Relaxed surfaces of MnCdGeO4 (Pnma)

Miller indices refer to the conventional cell with roughly a = 9.6 Å, b = 6.7 Å, c = 5.3 Å. A slab's termination, or an adsorbate's site, needn't be the most stable one. Unless it was free, the lattice is the bulk crystal's, which may come from another functional.

A (100) slab (8 Cd, 8 Ge, 8 Mn and 32 O atoms), relaxed in r2SCAN+rVV10+U:
56
Lattice="5.3352 0 0 0 6.6741 0 0 0 33.6752" pbc="T T F"
Mn 0.193 3.11 7.754
O 2.145 3.247 8.019
O 1.949 0.436 8.058
O 4.945 4.814 8.611
O 4.466 1.775 8.673
Cd 2.751 5.276 8.682
Ge 2.725 1.763 8.819
Ge 5.308 5.01 10.327
O 2.25 1.807 10.562
Cd 0.042 1.632 10.721
O 1.689 5.069 10.725
O 4.361 6.4 10.805
O 4.618 3.66 11.222
Mn 2.687 0.032 11.999
Mn 2.693 3.385 11.992
O 0.86 0.165 13.016
O 3.756 1.633 13.252
O 1.079 2.935 13.25
O 3.111 5.061 13.361
Cd 0.005 4.836 13.486
Ge 0.105 1.561 13.759
Ge 2.737 5.011 15.104
Cd 2.686 1.708 15.309
O 0.45 1.538 15.504
O 3.661 3.611 15.629
O 1.035 4.961 15.554
O 3.504 6.414 15.821
Mn 0.01 3.251 16.821
Mn 5.327 6.587 16.843
O 1.833 3.077 17.843
O 1.677 0.274 18.034
O 4.302 1.623 18.11
O 4.887 4.874 18.16
Cd 2.652 5.045 18.356
Ge 2.6 1.674 18.56
Ge 5.231 4.894 19.905
Cd 5.332 1.496 20.178
O 2.225 1.722 20.303
O 1.58 4.968 20.413
O 4.257 6.268 20.414
O 4.476 3.498 20.647
Mn 2.644 0.046 21.672
Mn 2.649 3.368 21.665
O 0.718 0.324 22.441
O 3.646 1.73 22.94
O 0.974 3.064 22.859
Cd 5.295 4.97 22.943
O 3.086 5.142 23.103
Ge 0.028 1.673 23.337
Ge 2.611 5.097 24.845
Cd 2.585 1.934 24.982
O 0.87 5.11 24.991
O 0.391 1.475 25.052
O 3.386 3.769 25.606
O 3.192 6.58 25.646
Mn 5.144 6.445 25.91

A (100) slab (8 Cd, 8 Ge, 8 Mn and 32 O atoms), relaxed in r2SCAN+rVV10+U:
56
Lattice="5.3352 0 0 0 6.6741 0 0 0 32.2996" pbc="T T F"
Cd 2.621 1.671 7.55
O 3.675 3.573 7.491
Ge 2.746 5.008 7.48
O 3.675 6.443 7.49
O 0.554 1.67 7.708
O 1.09 5.008 7.837
Mn 0.07 0.066 8.809
Mn 0.07 3.275 8.809
O 1.852 0.244 10.005
O 1.85 3.094 10.006
O 4.327 1.67 10.195
O 4.89 5.008 10.212
Cd 2.664 5.005 10.591
Ge 2.632 1.669 10.661
Ge 5.217 5.009 11.971
Cd 5.316 1.673 12.237
O 2.192 1.669 12.399
O 1.549 5.007 12.543
O 4.352 3.613 12.597
O 4.353 6.405 12.598
Mn 2.632 0.013 13.755
Mn 2.632 3.324 13.756
O 0.854 0.272 14.823
O 0.852 3.064 14.82
O 3.649 1.669 15.022
O 3.067 5.005 15.09
Cd 5.3 5.006 15.196
Ge 0.019 1.668 15.465
Ge 2.686 5.006 16.834
Cd 2.632 1.668 17.104
O 0.4 1.669 17.21
O 0.981 5.005 17.278
O 3.52 3.61 17.479
O 3.521 6.402 17.477
Mn 5.3 3.35 18.543
Mn 5.299 6.661 18.544
O 1.686 0.269 19.702
O 1.684 3.061 19.703
O 4.216 1.667 19.757
O 4.86 5.005 19.9
Cd 2.649 5.002 20.062
Ge 2.549 1.665 20.328
Ge 5.299 5.005 21.639
Cd 5.332 1.669 21.709
O 2.223 1.666 22.088
O 1.66 5.004 22.104
O 4.518 3.58 22.294
O 4.519 6.431 22.295
Mn 2.738 3.399 23.491
Mn 2.738 6.608 23.49
O 3.757 1.667 24.463
O 3.221 5.004 24.591
O 1.008 0.231 24.809
Ge 0.078 1.666 24.819
O 1.008 3.101 24.809
Cd 5.289 5.003 24.75

A (201) slab (12 Cd, 12 Ge, 12 Mn and 48 O atoms), relaxed in r2SCAN+rVV10+U with the first 34 atoms held:
84
Lattice="6.6741 0 0 0 14.3852 0 0 0 25.1144" pbc="T T F"
O 3.604 0.565 10.561
O 6.407 0.565 10.561
Mn 0 9.171 10.768
Mn 3.337 9.171 10.768
O 0.267 3.392 10.975
O 3.07 3.392 10.975
O 3.604 7.128 11.13
O 6.407 7.128 11.13
Ge 5.006 6.084 11.235
Cd 1.669 6.184 11.443
O 1.669 13.154 11.848
Cd 5.006 2.986 11.884
Ge 1.669 3.183 12.004
O 5.006 9.754 12.064
O 5.006 12.772 12.313
O 1.669 9.252 12.398
Mn 0 0 12.557
Mn 3.337 0 12.557
O 5.006 5.133 12.717
O 1.669 1.613 12.801
O 1.669 4.632 13.05
Ge 5.006 11.202 13.111
Cd 1.669 11.399 13.23
O 5.006 1.231 13.267
Cd 5.006 8.202 13.671
Ge 1.669 8.301 13.879
O 0.267 7.257 13.984
O 3.07 7.257 13.984
O 3.604 10.993 14.139
O 6.407 10.993 14.139
Mn 0 5.214 14.346
Mn 3.337 5.214 14.346
O 0.267 13.82 14.553
O 3.07 13.82 14.553
O 5.422 10.323 6.881
O 0.55 7.616 7.353
O 3.489 7.831 7.475
O 2.758 10.65 7.5
Ge 4.13 9.557 7.734
Cd 0.644 10.004 7.81
Mn 3.42 12.551 7.807
O 1.632 2.855 8.393
Cd 5.477 7.003 8.438
Ge 1.955 7.324 8.362
O 4.902 13.74 8.446
O 4.96 2.424 8.836
O 1.82 13.285 8.834
Mn 6.644 3.704 8.979
Mn 3.243 3.88 8.985
O 2.008 5.744 9.085
O 4.931 9.125 9.285
Ge 4.985 0.805 9.508
Cd 1.678 1.038 9.472
O 1.712 8.656 9.525
O 5.082 5.2 9.629
O 0.406 11.185 10.099
Cd 5.23 12.319 10.161
O 3.25 11.321 10.313
Ge 1.791 12.291 10.278
Ge 5.128 2.095 14.836
O 6.587 3.064 14.802
Cd 1.894 2.066 14.954
O 3.744 3.2 15.015
O 1.745 9.185 15.486
O 5.049 5.73 15.59
Cd 5.015 13.348 15.643
Ge 1.648 13.58 15.606
O 1.595 5.26 15.829
O 5.346 8.642 16.029
Mn 6.58 10.505 16.129
Mn 3.307 10.682 16.136
O 5.157 1.101 16.28
O 1.623 11.961 16.279
O 1.566 0.646 16.668
Cd 2.141 7.382 16.676
O 4.969 11.531 16.722
Ge 5.293 7.062 16.752
Mn 0.083 1.834 17.307
Cd 3.982 4.383 17.306
Ge 0.795 4.829 17.381
O 6.097 3.735 17.614
O 0.153 6.555 17.639
O 3.888 6.77 17.761
O 2.087 4.067 18.235

A (110) slab (8 Cd, 8 Ge, 8 Mn and 32 O atoms), relaxed in r2SCAN+rVV10+U:
56
Lattice="5.3352 0 0 0 11.7311 0 0 0 26.4094" pbc="T T F"
O 1.485 10.494 7.748
O 4.076 0.33 8.426
O 3.952 3.543 8.549
O 4.973 6.062 8.629
Ge 0.277 11.295 8.68
Cd 2.679 5.497 8.794
Mn 2.855 1.907 9.063
Ge 5.119 4.486 9.45
Cd 2.878 10.352 9.384
Mn 0.023 7.853 9.451
O 1.212 0.751 9.648
O 1.411 3.896 9.663
O 2.055 7.376 9.728
O 5.082 9.846 9.686
O 4.328 4.76 11.008
Cd 0.063 1.762 11.186
O 3.176 1.902 11.241
Ge 2.588 7.477 11.421
O 4.317 7.786 11.376
O 3.416 10.819 11.555
Mn 2.655 3.912 11.887
Mn 5.24 9.858 11.854
O 1.623 8.735 12.145
Ge 2.693 0.508 12.257
O 2.137 6.011 12.328
O 0.983 0.124 12.532
Cd 5.258 6.035 12.536
O 0.852 3.193 12.627
O 3.519 0.774 13.782
O 3.65 3.843 13.877
Cd 2.59 9.663 13.874
O 4.805 9.687 14.081
Ge 0.026 3.459 14.152
O 4.291 6.963 14.264
Mn 5.323 0.055 14.522
Mn 2.572 5.84 14.556
O 0.749 4.879 14.854
O 1.65 7.912 15.034
Ge 5.255 8.221 14.989
O 0.509 2.065 15.168
Cd 2.731 2.205 15.223
O 1.66 10.938 15.402
O 4.078 0.071 16.746
O 2.415 5.852 16.723
O 4.723 8.322 16.681
O 3.88 3.216 16.761
Cd 0.211 5.346 17.026
Mn 2.69 7.845 16.958
Ge 2.451 11.212 16.96
Mn 0.188 2.06 17.346
Cd 0.011 10.202 17.616
Ge 2.945 4.403 17.729
O 2.305 9.636 17.781
O 1.285 0.424 17.86
O 1.408 3.637 17.984
O 4.153 5.204 18.661

A (210) slab (12 Cd, 12 Ge, 12 Mn and 48 O atoms), relaxed in r2SCAN+rVV10+U:
84
Lattice="5.3352 0 0 0 16.4697 0 0 0 26.1086" pbc="T T F"
O 4.721 8.17 7.09
O 3.02 0.76 7.306
Cd 5.227 0.353 7.641
Cd 2.937 9.093 7.704
Mn 2.636 2.616 7.851
O 0.651 2.4 7.994
O 1.795 10.748 8.208
O 3.962 14.866 8.157
Ge 5.244 7.664 8.661
Ge 2.808 16.054 8.672
O 1.657 7.559 8.989
O 1.137 15.71 9.008
O 4.602 6.09 9.098
Mn 5.255 13.669 9.184
O 3.712 3.436 9.279
Mn 2.678 5.688 9.395
O 4.283 11.871 9.43
Ge 0.089 3.142 9.519
Ge 2.576 11.547 9.527
O 4.314 8.752 9.771
O 1.213 4.394 9.949
O 1.743 13.054 9.871
O 3.525 0.456 10.038
Cd 0.013 10.411 10.686
O 0.414 2.033 10.877
O 2.211 10.495 10.973
Cd 2.64 2.243 11.084
Mn 2.681 8.337 11.072
O 4.842 14.307 11.24
Mn 5.246 16.449 11.159
Cd 0.003 5.906 11.258
O 3.035 6.244 11.435
Cd 2.613 14.29 11.387
O 0.758 7.927 11.883
O 3.703 3.727 12.24
O 1.702 16.083 12.166
O 4.548 11.66 12.476
Ge 5.237 13.256 12.625
Ge 2.723 5.104 12.753
O 1.003 4.778 12.999
Mn 2.664 10.917 13.024
O 1.612 13.051 13.033
O 4.279 0.593 13.076
Mn 5.331 2.727 13.084
O 3.671 8.866 13.11
Ge 0.055 8.54 13.356
Ge 2.57 0.388 13.483
O 1.88 1.984 13.633
O 1.036 9.917 13.869
O 4.37 14.031 13.943
O 3.425 5.717 14.226
O 0.368 7.4 14.674
Cd 5.281 15.824 14.722
Cd 2.671 7.738 14.851
Mn 2.578 13.665 14.95
O 2.174 15.807 14.869
Mn 0.014 5.307 15.037
Cd 5.307 11.401 15.024
O 4.879 3.149 15.136
O 3.081 11.611 15.232
Cd 2.681 3.233 15.423
O 0.858 13.188 16.071
O 4.41 0.59 16.238
O 3.88 9.25 16.159
O 1.647 4.892 16.337
Ge 5.243 2.097 16.582
Ge 2.756 10.502 16.59
O 1.615 1.773 16.679
Mn 0.01 7.956 16.714
O 1.044 10.208 16.829
Mn 2.587 16.445 16.925
O 1.934 7.554 17.011
O 4.324 6.085 17.12
O 3.805 14.404 17.1
Ge 2.576 5.98 17.447
Ge 0.14 14.06 17.437
O 4.463 2.896 17.9
O 1.294 15.247 17.952
O 3.319 11.244 18.114
Mn 5.304 11.028 18.257
Cd 0.269 4.551 18.405
Cd 2.56 13.291 18.468
O 0.352 12.884 18.802
O 2.053 5.474 19.019
